Relaxed structures from a DFT study of Cl at the Σ3 (112)[1-10] symmetric tilt grain boundary in fcc Cu

They can include metastable forms and reference structures, such as a clean host or a free molecule. Learned potentials proposed many of the starting structures, and made any amorphous part.

A periodic cell (ClCu231), relaxed in r2SCAN with the first 20 atoms held:
232
Lattice="5.0567 6.1932 0 -5.0567 6.1932 0 0 0 42.5377" pbc="T T T"
Cu 0 0.061 0.922
Cu -1.264 4.151 0.874
Cu 1.264 4.15 0.874
Cu -2.528 6.254 0.922
Cu 0 6.254 0.922
Cu 2.528 6.254 0.922
Cu -1.264 10.344 0.874
Cu 1.264 10.344 0.874
Cu -2.529 3.63 40.982
Cu 0 3.63 40.982
Cu 2.529 3.63 40.982
Cu 0 9.823 40.982
Cu -3.793 5.758 41.424
Cu -1.264 5.758 41.424
Cu 1.264 5.758 41.424
Cu 3.793 5.758 41.424
Cu -1.264 1.926 42.401
Cu 1.264 1.926 42.401
Cu -1.264 8.119 42.401
Cu 1.264 8.119 42.401
Cu 0.001 2.331 2.022
Cu -2.527 8.524 2.022
Cu 0.001 8.524 2.022
Cu 2.53 8.524 2.022
Cu -3.791 6.586 2.956
Cu -1.263 6.586 2.958
Cu 1.266 6.585 2.956
Cu 3.794 6.586 2.957
Cu -2.526 4.501 3.229
Cu 0.003 4.501 3.229
Cu 2.531 4.501 3.227
Cu 0.003 10.694 3.227
Cu -1.262 2.544 4.204
Cu 1.267 2.544 4.204
Cu -1.262 8.737 4.204
Cu 1.266 8.737 4.204
Cu 0.001 0.498 5.026
Cu -2.528 6.692 5.026
Cu 0.002 6.692 5.027
Cu 2.53 6.692 5.027
Cu -1.263 4.628 5.544
Cu 1.266 4.627 5.543
Cu -1.263 10.821 5.545
Cu 1.264 10.821 5.543
Cu 0.001 2.596 6.387
Cu -2.527 8.789 6.389
Cu 0 8.789 6.389
Cu 2.529 8.79 6.388
Cu -3.794 6.72 7.15
Cu -1.265 6.72 7.148
Cu 1.264 6.72 7.15
Cu 3.792 6.72 7.15
Cu -2.532 4.66 7.788
Cu -0.002 4.661 7.788
Cu 2.526 4.66 7.79
Cu -0.003 10.854 7.79
Cu -1.267 2.608 8.57
Cu 1.261 2.608 8.571
Cu -1.267 8.802 8.573
Cu 1.262 8.801 8.572
Cu -0.004 0.542 9.31
Cu -2.532 6.736 9.307
Cu -0.004 6.736 9.307
Cu 2.526 6.735 9.31
Cu -3.797 4.675 9.999
Cu -1.269 4.676 9.995
Cu 1.259 4.675 9.998
Cu 3.788 4.675 10.001
Cu -0.005 2.617 10.756
Cu -2.534 8.811 10.756
Cu -0.004 8.811 10.757
Cu 2.523 8.81 10.756
Cu -3.797 6.748 11.483
Cu -1.27 6.749 11.485
Cu 1.257 6.748 11.483
Cu 3.786 6.749 11.487
Cu -2.534 4.688 12.189
Cu -0.008 4.687 12.189
Cu 2.522 4.688 12.194
Cu -0.007 10.881 12.195
Cu -1.272 2.63 12.947
Cu 1.258 2.626 12.946
Cu -1.271 8.82 12.947
Cu 1.256 8.819 12.946
Cu -0.009 0.57 13.665
Cu -2.537 6.762 13.668
Cu -0.008 6.762 13.668
Cu 2.521 6.763 13.666
Cu -3.792 4.698 14.362
Cu -1.273 4.7 14.377
Cu 1.246 4.698 14.362
Cu 3.784 4.696 14.382
Cu -0.012 2.636 15.146
Cu -2.544 8.828 15.146
Cu -0.003 8.828 15.147
Cu 2.521 8.83 15.145
Cu -1.275 6.763 15.848
Cu -3.803 6.769 15.852
Cu 1.253 6.769 15.852
Cu 3.782 6.773 15.855
Cu 2.484 4.709 16.517
Cu 0.024 10.903 16.517
Cu -2.531 4.697 16.554
Cu -0.019 4.697 16.554
Cu -1.276 8.784 17.323
Cu -1.276 2.629 17.375
Cu 1.254 2.639 17.372
Cu 1.252 8.832 17.371
Cu 0.015 0.624 18.023
Cu -2.537 6.78 18.041
Cu -0.013 6.781 18.041
Cu 2.492 6.817 18.023
Cu -3.709 4.679 18.735
Cu -1.274 4.671 18.733
Cu 1.161 4.68 18.735
Cl -1.273 10.732 18.892
Cu -0.009 2.642 19.693
Cu 2.517 8.835 19.692
Cu -2.589 8.745 19.809
Cu 0.04 8.745 19.811
Cu -3.81 6.681 20.18
Cu -1.274 6.668 20.176
Cu 1.261 6.681 20.18
Cu 3.782 6.787 20.194
Cu -1.276 4.315 21.145
Cu 1.223 4.321 21.158
Cu -1.276 10.498 21.239
Cu 1.282 10.513 21.16
Cu -1.278 2.099 22.199
Cu 1.252 2.1 22.174
Cu -2.54 6.181 22.216
Cu -0.011 6.181 22.215
Cu 2.513 6.189 22.213
Cu 5.049 6.189 22.214
Cu -1.277 8.271 22.193
Cu 1.25 8.292 22.175
Cu -2.535 3.923 23.328
Cu -0.02 3.924 23.327
Cu 2.506 3.921 23.326
Cu -0.005 10.114 23.327
Cu 3.779 5.874 24.249
Cu -3.804 5.871 24.252
Cu -1.277 5.872 24.252
Cu 1.249 5.871 24.252
Cu -0.013 1.762 24.538
Cu 2.511 7.955 24.539
Cu -2.543 7.954 24.551
Cu -0.015 7.954 24.552
Cu -1.278 3.73 25.515
Cu 1.248 3.731 25.507
Cu -1.279 9.924 25.507
Cu 1.251 9.924 25.508
Cu -2.541 5.787 26.327
Cu -0.015 5.786 26.328
Cu 2.514 5.785 26.323
Cu -0.014 11.978 26.323
Cu -1.278 1.657 26.857
Cu 1.248 1.657 26.858
Cu 1.253 7.85 26.858
Cu -1.277 7.85 26.863
Cu -2.543 3.695 27.695
Cu -0.011 3.695 27.695
Cu 2.515 3.693 27.693
Cu -0.013 9.887 27.694
Cu 3.781 5.766 28.45
Cu -3.805 5.766 28.452
Cu -1.276 5.766 28.456
Cu 1.253 5.766 28.452
Cu -0.011 1.634 29.1
Cu -2.54 7.826 29.1
Cu -0.009 7.826 29.1
Cu 2.519 7.827 29.1
Cu -1.274 3.688 29.876
Cu 1.255 3.688 29.878
Cu -1.274 9.882 29.877
Cu 1.254 9.881 29.878
Cu -2.538 5.755 30.615
Cu -0.009 5.755 30.615
Cu 2.52 5.756 30.613
Cu -0.009 11.949 30.613
Cu -1.272 1.624 31.308
Cu 1.256 1.624 31.308
Cu -1.272 7.817 31.307
Cu 1.257 7.817 31.308
Cu -2.536 3.684 32.063
Cu -0.008 3.684 32.063
Cu 2.521 3.684 32.063
Cu -0.008 9.878 32.064
Cu -3.8 5.748 32.791
Cu -1.271 5.747 32.792
Cu 1.258 5.748 32.791
Cu 3.786 5.748 32.791
Cu -0.005 1.618 33.5
Cu -2.534 7.812 33.499
Cu -0.006 7.812 33.5
Cu 2.523 7.812 33.5
Cu -1.269 3.68 34.255
Cu 1.258 3.68 34.254
Cu -1.269 9.873 34.255
Cu 1.26 9.873 34.254
Cu -2.533 5.742 34.971
Cu -0.004 5.742 34.971
Cu 2.524 5.742 34.971
Cu -0.004 11.935 34.971
Cu -1.268 1.614 35.683
Cu 1.261 1.615 35.683
Cu -1.267 7.808 35.683
Cu 1.261 7.808 35.683
Cu -2.531 3.676 36.458
Cu -0.003 3.676 36.458
Cu 2.525 3.675 36.458
Cu -0.003 9.869 36.458
Cu -3.795 5.733 37.147
Cu -1.266 5.733 37.147
Cu 1.262 5.734 37.147
Cu 3.79 5.733 37.148
Cu -0.001 1.61 37.855
Cu -2.53 7.804 37.855
Cu -0.001 7.804 37.855
Cu 2.527 7.804 37.855
Cu -1.265 3.67 38.683
Cu 1.264 3.67 38.682
Cu -1.265 9.863 38.681
Cu 1.263 9.863 38.682
Cu -2.529 5.721 39.307
Cu 0 5.722 39.307
Cu 2.528 5.721 39.308
Cu 0 11.915 39.308
Cu -1.263 1.607 40.014
Cu 1.265 1.607 40.014
Cu -1.263 7.8 40.014
Cu 1.265 7.8 40.014

A periodic cell (ClCu231), relaxed in r2SCAN with the first 20 atoms held:
232
Lattice="5.0567 6.1932 0 -5.0567 6.1932 0 0 0 42.5377" pbc="T T T"
Cu 0 0.061 0.922
Cu -1.264 4.151 0.874
Cu 1.264 4.15 0.874
Cu -2.528 6.254 0.922
Cu 0 6.254 0.922
Cu 2.528 6.254 0.922
Cu -1.264 10.344 0.874
Cu 1.264 10.344 0.874
Cu -2.529 3.63 40.982
Cu 0 3.63 40.982
Cu 2.529 3.63 40.982
Cu 0 9.823 40.982
Cu -3.793 5.758 41.424
Cu -1.264 5.758 41.424
Cu 1.264 5.758 41.424
Cu 3.793 5.758 41.424
Cu -1.264 1.926 42.401
Cu 1.264 1.926 42.401
Cu -1.264 8.119 42.401
Cu 1.264 8.119 42.401
Cu 0.001 2.322 2.02
Cu -2.527 8.515 2.019
Cu 0.001 8.515 2.019
Cu 2.53 8.515 2.02
Cu -3.791 6.565 2.948
Cu -1.263 6.564 2.949
Cu 1.266 6.564 2.948
Cu 3.794 6.565 2.948
Cu -2.525 4.479 3.237
Cu 0.003 4.479 3.237
Cu 2.531 4.479 3.237
Cu 0.003 10.673 3.237
Cu -1.262 2.508 4.2
Cu 1.267 2.508 4.2
Cu -1.263 8.701 4.199
Cu 1.266 8.701 4.2
Cu 0.001 0.449 5.016
Cu -2.527 6.642 5.016
Cu 0.001 6.641 5.016
Cu 2.53 6.642 5.016
Cu -1.264 4.577 5.547
Cu 1.265 4.577 5.547
Cu -1.264 10.77 5.546
Cu 1.264 10.77 5.546
Cu 0.001 2.536 6.38
Cu -2.528 8.73 6.382
Cu -0.001 8.729 6.38
Cu 2.529 8.73 6.38
Cu -3.794 6.654 7.138
Cu -1.265 6.654 7.139
Cu 1.263 6.654 7.139
Cu 3.791 6.654 7.138
Cu -2.531 4.592 7.783
Cu -0.003 4.591 7.784
Cu 2.526 4.592 7.785
Cu -0.003 10.784 7.784
Cu -1.266 2.533 8.558
Cu 1.261 2.534 8.561
Cu -1.266 8.726 8.561
Cu 1.261 8.726 8.559
Cu -0.004 0.462 9.296
Cu -2.532 6.656 9.296
Cu -0.003 6.655 9.296
Cu 2.525 6.655 9.297
Cu -1.269 4.592 9.987
Cu 1.259 4.591 9.989
Cu -1.269 10.785 9.989
Cu 1.259 10.785 9.987
Cu -0.006 2.528 10.742
Cu -2.533 8.72 10.742
Cu -0.004 8.721 10.742
Cu 2.523 8.722 10.735
Cu -3.799 6.655 11.468
Cu -1.27 6.655 11.468
Cu 1.258 6.654 11.47
Cu 3.787 6.654 11.469
Cu -2.536 4.589 12.176
Cu -0.007 4.588 12.177
Cu 2.521 4.588 12.179
Cu -0.007 10.782 12.177
Cu -1.276 2.524 12.924
Cu 1.256 2.525 12.928
Cu -1.27 8.719 12.928
Cu 1.262 8.717 12.924
Cu -0.009 0.457 13.646
Cu -0.007 6.65 13.646
Cu -2.536 6.652 13.644
Cu 2.52 6.651 13.647
Cu -1.274 4.585 14.358
Cu 1.257 4.589 14.365
Cu -1.275 10.782 14.364
Cu 1.255 10.778 14.358
Cu -0.024 2.52 15.103
Cu -2.537 8.714 15.115
Cu 0.005 8.713 15.104
Cu 2.519 8.706 15.13
Cu -3.807 6.647 15.815
Cu -1.27 6.647 15.815
Cu 1.257 6.652 15.831
Cu 3.778 6.652 15.831
Cu -2.54 4.561 16.524
Cu -0.018 4.578 16.535
Cu -0.004 10.771 16.535
Cu 2.517 4.573 16.557
Cu 1.23 2.507 17.273
Cu -1.253 8.7 17.274
Cu -1.282 2.512 17.354
Cu 1.259 8.704 17.354
Cu 0 0.472 18.002
Cu -2.54 6.607 17.951
Cu 2.517 6.639 18.01
Cu -0.024 6.666 18.002
Cu -1.293 4.559 18.715
Cu 1.189 4.601 18.694
Cu -1.211 10.793 18.694
Cu 1.271 10.752 18.715
Cu -0.1 2.519 19.63
Cu 0.076 8.713 19.628
Cu 2.517 8.712 19.693
Cl -2.544 8.933 19.921
Cu -3.82 6.555 20.125
Cu -1.262 6.557 20.125
Cu 1.254 6.592 20.142
Cu 3.777 6.591 20.142
Cu -1.297 4.193 21.13
Cu 1.268 10.384 21.131
Cu 1.164 4.176 21.229
Cu -1.194 10.367 21.229
Cu -2.542 6.074 22.14
Cu -0.021 6.085 22.14
Cu 2.515 6.078 22.147
Cu -0.008 12.277 22.14
Cu -1.269 2.005 22.246
Cu 1.24 8.197 22.249
Cu 1.23 1.932 22.569
Cu -1.259 8.125 22.572
Cu -2.543 3.905 23.344
Cu -0.043 3.913 23.375
Cu 2.513 3.914 23.389
Cu 0.013 10.106 23.377
Cu 1.245 5.941 24.206
Cu 3.783 5.94 24.206
Cu -3.802 5.956 24.214
Cu -1.283 5.955 24.214
Cu 2.514 8.009 24.648
Cu -0.041 1.818 24.738
Cu 0.014 8.011 24.74
Cu -2.542 8.019 24.775
Cu -1.29 3.844 25.552
Cu 1.239 3.844 25.564
Cu -1.267 10.038 25.565
Cu 1.263 10.037 25.552
Cu -2.541 5.909 26.332
Cu -0.016 5.907 26.323
Cu 2.515 5.904 26.311
Cu -0.01 12.101 26.323
Cu -1.286 1.771 26.95
Cu 1.246 1.771 26.969
Cu -1.269 7.964 26.97
Cu 1.263 7.964 26.95
Cu -2.54 3.819 27.738
Cu -0.018 3.818 27.738
Cu 2.516 3.817 27.735
Cu -0.005 10.012 27.738
Cu -3.804 5.879 28.48
Cu -1.274 5.879 28.48
Cu 1.254 5.879 28.468
Cu 3.781 5.879 28.468
Cu -0.014 1.743 29.162
Cu -2.538 7.934 29.165
Cu -0.005 7.936 29.162
Cu 2.519 7.936 29.163
Cu -1.274 3.795 29.917
Cu 1.255 3.794 29.912
Cu -1.272 9.987 29.912
Cu 1.256 9.988 29.917
Cu -2.537 5.852 30.646
Cu -0.007 5.852 30.642
Cu 2.52 5.853 30.639
Cu -0.01 12.046 30.642
Cu -1.272 1.715 31.352
Cu 1.256 1.715 31.35
Cu -1.27 7.909 31.35
Cu 1.257 7.909 31.351
Cu -2.535 3.77 32.097
Cu -0.007 3.77 32.093
Cu 2.521 3.77 32.092
Cu -0.007 9.963 32.093
Cu -3.799 5.825 32.818
Cu -1.27 5.826 32.818
Cu 1.259 5.826 32.816
Cu 3.786 5.826 32.816
Cu -0.005 1.69 33.53
Cu -2.533 7.884 33.529
Cu -0.005 7.884 33.53
Cu 2.523 7.883 33.53
Cu -1.269 3.744 34.28
Cu 1.26 3.745 34.278
Cu -1.269 9.938 34.279
Cu 1.259 9.938 34.28
Cu -2.532 5.8 34.992
Cu -0.003 5.8 34.992
Cu 2.525 5.8 34.991
Cu -0.004 11.993 34.992
Cu -1.267 1.666 35.703
Cu 1.261 1.666 35.703
Cu -1.267 7.86 35.703
Cu 1.261 7.859 35.703
Cu -2.531 3.72 36.477
Cu -0.003 3.72 36.476
Cu 2.526 3.72 36.475
Cu -0.002 9.914 36.476
Cu -3.794 5.771 37.16
Cu -1.266 5.772 37.16
Cu 1.263 5.772 37.16
Cu 3.791 5.771 37.16
Cu -0.001 1.642 37.866
Cu -2.529 7.835 37.867
Cu -0.001 7.836 37.866
Cu 2.528 7.836 37.867
Cu -1.265 3.692 38.694
Cu 1.264 3.692 38.694
Cu -1.265 9.885 38.694
Cu 1.264 9.885 38.695
Cu -2.528 5.739 39.312
Cu 0 5.739 39.313
Cu 2.528 5.739 39.312
Cu 0 11.933 39.312
Cu -1.263 1.616 40.018
Cu 1.265 1.616 40.018
Cu -1.263 7.809 40.018
Cu 1.266 7.809 40.018

A periodic cell (ClCu231), relaxed in r2SCAN with the first 20 atoms held:
232
Lattice="5.0567 6.1932 0 -5.0567 6.1932 0 0 0 42.5377" pbc="T T T"
Cu 0 0.061 0.922
Cu -1.264 4.151 0.874
Cu 1.264 4.15 0.874
Cu -2.528 6.254 0.922
Cu 0 6.254 0.922
Cu 2.528 6.254 0.922
Cu -1.264 10.344 0.874
Cu 1.264 10.344 0.874
Cu -2.529 3.63 40.982
Cu 0 3.63 40.982
Cu 2.529 3.63 40.982
Cu 0 9.823 40.982
Cu -3.793 5.758 41.424
Cu -1.264 5.758 41.424
Cu 1.264 5.758 41.424
Cu 3.793 5.758 41.424
Cu -1.264 1.926 42.401
Cu 1.264 1.926 42.401
Cu -1.264 8.119 42.401
Cu 1.264 8.119 42.401
Cu 0.001 2.329 2.02
Cu -2.527 8.522 2.02
Cu 0.002 8.523 2.019
Cu 2.53 8.522 2.019
Cu -3.791 6.583 2.953
Cu -1.262 6.583 2.954
Cu 1.266 6.583 2.953
Cu 3.794 6.583 2.953
Cu -2.525 4.498 3.225
Cu 0.003 4.498 3.225
Cu 2.531 4.498 3.225
Cu 0.003 10.692 3.225
Cu -1.262 2.539 4.199
Cu 1.267 2.54 4.199
Cu -1.261 8.733 4.199
Cu 1.267 8.733 4.199
Cu 0.002 0.493 5.02
Cu -2.527 6.686 5.021
Cu 0.002 6.686 5.02
Cu 2.53 6.686 5.02
Cu -1.263 4.621 5.538
Cu 1.265 4.622 5.538
Cu -1.263 10.815 5.538
Cu 1.265 10.815 5.538
Cu 0.001 2.588 6.38
Cu -2.527 8.782 6.38
Cu 0.001 8.782 6.38
Cu 2.529 8.782 6.38
Cu -3.793 6.712 7.142
Cu -1.264 6.712 7.141
Cu 1.264 6.712 7.141
Cu 3.792 6.712 7.141
Cu -2.53 4.651 7.779
Cu -0.002 4.651 7.779
Cu 2.526 4.652 7.779
Cu -0.002 10.845 7.78
Cu -1.266 2.599 8.561
Cu 1.263 2.599 8.561
Cu -1.266 8.792 8.561
Cu 1.262 8.792 8.561
Cu -0.003 0.533 9.298
Cu -2.531 6.725 9.298
Cu -0.002 6.725 9.298
Cu 2.526 6.725 9.298
Cu -3.797 4.665 9.986
Cu -1.268 4.665 9.986
Cu 1.26 4.665 9.986
Cu 3.788 4.665 9.986
Cu -0.003 2.607 10.742
Cu -2.532 8.799 10.744
Cu -0.004 8.8 10.742
Cu 2.525 8.8 10.743
Cu -3.797 6.737 11.471
Cu -1.269 6.737 11.471
Cu 1.26 6.737 11.471
Cu 3.787 6.737 11.471
Cu -2.534 4.674 12.175
Cu -0.006 4.674 12.175
Cu 2.522 4.674 12.175
Cu -0.006 10.868 12.175
Cu -1.269 2.614 12.93
Cu 1.258 2.614 12.932
Cu -1.27 8.808 12.932
Cu 1.257 8.807 12.93
Cu -0.007 0.553 13.648
Cu -2.535 6.747 13.647
Cu -0.006 6.746 13.648
Cu 2.522 6.746 13.649
Cu -3.8 4.682 14.355
Cu -1.272 4.683 14.355
Cu 1.256 4.683 14.356
Cu 3.785 4.682 14.356
Cu -0.009 2.621 15.13
Cu -2.536 8.816 15.131
Cu -0.007 8.815 15.131
Cu 2.52 8.814 15.125
Cu -3.802 6.758 15.82
Cu -1.272 6.759 15.821
Cu 1.256 6.758 15.824
Cu 3.783 6.758 15.824
Cu -2.538 4.686 16.524
Cu -0.011 4.689 16.525
Cu 2.519 4.692 16.526
Cu -0.008 10.882 16.526
Cu -1.277 2.628 17.344
Cu 1.255 2.632 17.348
Cu -1.276 8.825 17.349
Cu 1.257 8.821 17.346
Cu -0.013 0.58 17.983
Cu -2.539 6.765 17.977
Cu -0.009 6.773 17.983
Cu 2.518 6.78 17.994
Cu -3.803 4.682 18.686
Cu -1.276 4.682 18.685
Cu 1.255 4.707 18.68
Cu 3.781 4.706 18.68
Cu -0.011 2.673 19.614
Cu -2.54 8.86 19.633
Cu -0.012 8.866 19.615
Cu 2.517 8.864 19.659
Cu -3.81 6.691 20.087
Cu -1.269 6.691 20.087
Cu 1.251 6.753 20.122
Cu 3.783 6.753 20.122
Cu -1.269 4.335 21.088
Cu 1.244 4.416 21.059
Cu 1.247 10.528 21.088
Cu -1.266 10.609 21.059
Cu 1.208 2.171 21.868
Cu -1.234 8.364 21.869
Cu -1.283 2.122 22.137
Cu -2.54 6.192 22.112
Cu 1.258 8.315 22.138
Cu 0.01 0.04 22.177
Cu -0.034 6.233 22.177
Cu 2.517 6.225 22.169
Cu 2.516 3.973 23.185
Cu -2.541 3.949 23.269
Cu -0.017 3.938 23.255
Cu -0.007 10.132 23.255
Cu -3.806 5.849 24.225
Cu -1.276 5.848 24.224
Cu 1.251 5.86 24.212
Cu 3.781 5.861 24.211
Cl -2.536 8.088 24.381
Cu -0.09 1.769 24.533
Cu 0.066 7.963 24.534
Cu 2.516 7.966 24.516
Cu -1.284 3.751 25.488
Cu 1.209 3.784 25.537
Cu 1.258 9.944 25.489
Cu -1.237 9.977 25.537
Cu -0.022 5.828 26.311
Cu 2.515 5.81 26.306
Cu -0.004 12.021 26.31
Cu -2.541 5.754 26.367
Cu -1.279 1.686 26.859
Cu 1.254 7.879 26.86
Cu 1.229 1.671 26.972
Cu -1.254 7.864 26.974
Cu -2.541 3.697 27.711
Cu -0.018 3.725 27.703
Cu 2.515 3.727 27.706
Cu -0.007 9.918 27.704
Cu 1.253 5.799 28.45
Cu 3.78 5.799 28.45
Cu -3.809 5.791 28.469
Cu -1.271 5.791 28.469
Cu -0.027 1.663 29.143
Cu 2.518 7.848 29.113
Cu -2.539 7.857 29.14
Cu 0.007 7.856 29.144
Cu -1.276 3.717 29.89
Cu 1.252 3.723 29.892
Cu -1.272 9.917 29.892
Cu 1.256 9.911 29.891
Cu -2.537 5.783 30.63
Cu -0.009 5.781 30.627
Cu 2.519 5.781 30.62
Cu -0.01 11.975 30.626
Cu -1.278 1.649 31.328
Cu 1.254 1.65 31.326
Cu -1.27 7.844 31.327
Cu 1.262 7.843 31.329
Cu -2.536 3.709 32.077
Cu -0.01 3.708 32.078
Cu 2.52 3.707 32.075
Cu -0.006 9.902 32.078
Cu -3.8 5.77 32.805
Cu -1.271 5.77 32.804
Cu 1.258 5.769 32.8
Cu 3.784 5.77 32.8
Cu -0.007 1.638 33.512
Cu -2.534 7.832 33.512
Cu -0.005 7.832 33.513
Cu 2.523 7.833 33.518
Cu -1.27 3.699 34.268
Cu 1.259 3.698 34.264
Cu -1.27 9.892 34.265
Cu 1.259 9.893 34.268
Cu -2.533 5.759 34.981
Cu -0.003 5.758 34.98
Cu 2.524 5.759 34.979
Cu -0.005 11.951 34.98
Cu -1.267 1.629 35.693
Cu 1.261 1.63 35.691
Cu -1.268 7.823 35.691
Cu 1.26 7.823 35.693
Cu -2.531 3.689 36.468
Cu -0.003 3.689 36.466
Cu 2.525 3.689 36.465
Cu -0.003 9.882 36.466
Cu -3.795 5.744 37.153
Cu -1.266 5.745 37.153
Cu 1.262 5.745 37.154
Cu 3.79 5.744 37.154
Cu 0 1.619 37.861
Cu -2.53 7.814 37.86
Cu -0.002 7.813 37.861
Cu 2.527 7.813 37.861
Cu -1.265 3.676 38.688
Cu 1.263 3.676 38.687
Cu -1.265 9.869 38.688
Cu 1.263 9.869 38.688
Cu -2.529 5.726 39.31
Cu 0 5.726 39.31
Cu 2.528 5.726 39.31
Cu 0 11.919 39.31
Cu -1.263 1.609 40.016
Cu 1.266 1.609 40.017
Cu -1.263 7.802 40.017
Cu 1.265 7.802 40.016
